Relaxed structures from a DFT study of interstitial O in amorphous In-Ga oxide (In:Ga = 2:1)

They can include metastable forms and reference structures, such as a clean host or a free molecule. Learned potentials proposed many of the starting structures, and made any amorphous part.

A periodic cell (Ga24In48O109, charge -2), relaxed in HSE06:
181
Lattice="13.1454 0 0 0 13.1454 0 0 0 13.1454" pbc="T T T"
Ga 4.777 2.739 0.015
In 7.467 0.77 0.141
Ga 10.823 2.501 0.169
O 11.877 5.894 0.291
O 3.162 11.896 0.325
O 4.734 6.581 0.416
O 9.706 8.049 0.477
Ga 4.045 8.248 0.559
O 11.229 10.696 0.573
O 5.876 12.571 0.563
In 12.344 12.584 0.724
O 8.919 12.639 0.756
O 6.415 2.425 0.904
O 7.135 5.312 0.857
O 1.505 5.673 0.944
O 2.317 8.734 0.877
O 0.786 0.914 1.023
O 9.095 2.14 0.957
O 7.344 9.677 1.009
In 9.2 10.632 1.037
O 3.931 1.314 1.073
In 7.813 7.413 1.147
O 3.87 4.015 1.28
In 13.043 4.451 1.398
In 5.344 10.846 1.544
Ga 12.489 9.701 1.664
O 0.776 10.912 1.69
In 10.859 6.792 1.844
O 11.521 2.986 1.939
In 8.02 3.707 1.96
In 2.585 13.074 1.998
O 12.756 7.885 2.059
In 5.37 5.562 2.2
O 4.581 8.947 2.246
In 9.313 0.615 2.534
O 9.332 5.378 2.535
O 11.503 13.142 2.577
In 5.411 1.671 2.685
Ga 2.873 3.998 2.846
In 2.336 9.685 2.845
O 3.56 11.331 2.835
In 12.973 1.651 2.856
O 1.13 3.43 2.908
O 6.747 7.115 2.868
O 9.283 11.33 3.017
O 6.216 3.821 3.17
O 12.167 5.511 3.173
O 7.227 0.804 3.309
O 9.881 7.969 3.277
O 11.769 10.114 3.384
O 3.705 5.528 3.511
O 9.059 2.733 3.61
O 6.169 10.98 3.588
O 1.384 0.444 3.705
Ga 0.26 6.898 3.664
O 4.289 0.298 3.787
In 10.628 4.057 3.772
O 3.832 2.82 3.941
O 1.83 7.966 3.889
In 5.667 8.745 4.045
Ga 10.953 11.74 3.957
In 8.49 6.773 4.322
Ga 4.591 11.671 4.469
O 9.737 0.206 4.618
O 12.103 2.583 4.598
Ga 10.836 8.896 4.577
O 1.382 10.616 4.571
In 8.045 10.799 4.563
O 1.298 5.673 4.764
O 7.601 8.718 4.886
Ga 0.854 12.289 4.937
Ga 2.956 6.639 4.983
In 8.067 1.544 5.08
In 5.301 3.924 5.061
O 12.388 7.778 5.077
O 4.701 7.33 5.169
O 4.286 9.972 5.206
In 3.25 1.279 5.33
In 0.454 3.897 5.339
O 12.208 12.437 5.29
O 9.794 5.25 5.375
O 7.053 5.679 5.396
O 10.16 10.519 5.356
In 0.946 9.027 5.785
In 11.19 1.067 5.929
O 9.841 7.917 6.027
O 6.921 3.026 6.059
O 4.46 12.564 6.207
O 1.889 2.785 6.334
O 4.178 5.205 6.333
O 1.809 13.084 6.348
Ga 5.74 6.422 6.482
In 11.276 6.461 6.457
O 2.396 7.738 6.519
O 7.444 10.789 6.527
O 4.535 2.343 6.616
O 9.633 2.418 6.647
O 12.29 4.702 6.739
In 8.289 4.431 6.771
O 7.378 0.584 6.896
In 8.242 8.899 7.083
In 3.994 9.055 7.065
O 12.6 9.871 7.091
In 10.9 11.069 7.247
O 6.007 8.113 7.287
O 12.41 1.844 7.424
Ga 3.139 11.984 7.438
O 2.122 10.391 7.473
In 6.274 12.045 7.608
O 10.289 13.009 7.551
Ga 6.098 2.023 7.671
In 3.277 3.893 7.665
In 1.119 1.326 7.934
O 6.58 5.346 7.891
Ga 8.963 1.177 7.969
In 11.317 3.461 8.184
O 4.582 10.947 8.233
O 9.591 4.729 8.399
O 9.522 10.073 8.415
O 11.24 6.942 8.508
Ga 0.643 10.014 8.525
O 7.665 2.429 8.676
O 8.234 7.561 8.772
O 2.572 13.141 8.822
O 5.465 0.647 8.901
O 2.191 5.323 8.947
O 4.882 3.262 9
O 2.169 2.703 9.09
O 3.926 8.42 9.144
Ga 9.569 6.406 9.183
In 6.165 7.694 9.307
O 0.699 8.337 9.275
O 10.134 1.887 9.426
O 7.622 12.085 9.411
Ga 5.997 4.617 9.476
O 12.989 11.228 9.581
O 12.515 3.973 9.82
In 2.421 7.2 9.774
Ga 12.275 7.564 9.889
Ga 8.991 10.936 9.946
In 3.802 1.616 10.024
Ga 1.197 4.147 9.972
O 6.278 9.549 10.144
O 0.122 1.012 10.276
O 5.297 6.158 10.289
In 4.337 10.322 10.265
Ga 6.47 0.057 10.393
In 11.274 0.55 10.521
In 1.395 12.415 10.486
In 8.585 2.866 10.569
O 7.329 4.452 10.723
O 10.474 11.821 10.657
O 11.13 8.704 10.801
O 2.395 10.584 10.861
O 9.924 6.349 10.983
O 13.052 6.369 11.037
O 5.149 12.102 11.115
O 7.765 1.038 11.282
O 8.805 9.838 11.509
In 11.939 10.472 11.451
O 2.565 0.72 11.552
O 1.882 3.725 11.627
In 11.569 4.92 11.554
O 5.054 1.469 11.74
Ga 9.586 8.04 11.735
O 2.513 7.02 11.815
O 10.058 3.502 11.912
O 4.748 4.178 12.01
In 6.284 5.639 12.129
In 6.812 9.471 12.097
In 0.882 1.901 12.185
O 7.469 7.463 12.172
O 0.205 11.873 12.194
O 11.393 0.868 12.61
Ga 4.325 13.049 12.597
In 3.05 5.188 12.718
O -0.001 9.174 12.744
O 4.823 9.601 12.704
O 12.591 3.321 12.766
In 1.757 10.443 12.882
In 0.625 7.223 12.971
